Relaxed structures: MgGe2

In MgGe2, every Ge atom was replaced by Si, Ga or Zr. Each began in the structure of MgGe2, and the atoms and the lattice relaxed within its symmetry.

MgGe2 (R-3m), relaxed in TM (VASP):
{"group": "R-3m", "cell": {"a": 3.884, "c": 13.984}, "sites": [["Ge", "6c", 0, 0, 0.2086], ["Mg", "3a", 0, 0, 0]]}

MgSi2 (R-3m), relaxed in PBEsol (our DFT code):
{"group": "R-3m", "cell": {"a": 3.714, "c": 14.312}, "sites": [["Mg", "3a", 0, 0, 0], ["Si", "6c", 0, 0, 0.2024]]}

MgSi2 (R-3m), relaxed in TM (VASP):
{"group": "R-3m", "cell": {"a": 3.695, "c": 14.149}, "sites": [["Mg", "3a", 0, 0, 0], ["Si", "6c", 0, 0, 0.203]]}

MgSi2 (R-3m), relaxed in HSE06 (our DFT code):
{"group": "R-3m", "cell": {"a": 3.723, "c": 14.362}, "sites": [["Mg", "3a", 0, 0, 0], ["Si", "6c", 0, 0, 0.2017]]}

MgGa2 (R-3m), unstable to distortion according to a learned potential, relaxed in LDA (GPAW):
{"group": "R-3m", "cell": {"a": 3.97, "c": 13.401}, "sites": [["Ga", "6c", 0, 0, 0.2084], ["Mg", "3a", 0, 0, 0]]}

MgGa2 (R-3m), unstable to distortion according to a learned potential, relaxed in r2SCAN (our DFT code):
{"group": "R-3m", "cell": {"a": 4.035, "c": 13.565}, "sites": [["Ga", "6c", 0, 0, 0.2051], ["Mg", "3a", 0, 0, 0]]}

MgGa2 (R-3m), unstable to distortion according to a learned potential, relaxed in TM (VASP):
{"group": "R-3m", "cell": {"a": 3.976, "c": 13.509}, "sites": [["Ga", "6c", 0, 0, 0.2083], ["Mg", "3a", 0, 0, 0]]}

MgGa2 (R-3m), unstable to distortion according to a learned potential, relaxed in HSE06 (our DFT code):
{"group": "R-3m", "cell": {"a": 4.054, "c": 13.666}, "sites": [["Ga", "6c", 0, 0, 0.2066], ["Mg", "3a", 0, 0, 0]]}

MgSi2 (R-3m), held on the lattice of MgGe2, relaxed in PBEsol (our DFT code):
{"group": "R-3m", "cell": {"a": 3.91, "c": 14.044}, "sites": [["Mg", "3a", 0, 0, 0], ["Si", "6c", 0, 0, 0.2029]]}

MgSi2 (R-3m), held on the lattice of MgGe2, relaxed in LDA (GPAW):
{"group": "R-3m", "cell": {"a": 3.879, "c": 13.851}, "sites": [["Mg", "3a", 0, 0, 0], ["Si", "6c", 0, 0, 0.2033]]}

MgSi2 (R-3m), held on the lattice of MgGe2, relaxed in r2SCAN (our DFT code):
{"group": "R-3m", "cell": {"a": 3.921, "c": 14.012}, "sites": [["Mg", "3a", 0, 0, 0], ["Si", "6c", 0, 0, 0.2025]]}

MgSi2 (R-3m), held on the lattice of MgGe2, relaxed in TM (VASP):
{"group": "R-3m", "cell": {"a": 3.882, "c": 13.961}, "sites": [["Mg", "3a", 0, 0, 0], ["Si", "6c", 0, 0, 0.2032]]}

MgSi2 (R-3m), held on the lattice of MgGe2, relaxed in HSE06 (our DFT code):
{"group": "R-3m", "cell": {"a": 3.917, "c": 14.143}, "sites": [["Mg", "3a", 0, 0, 0], ["Si", "6c", 0, 0, 0.202]]}
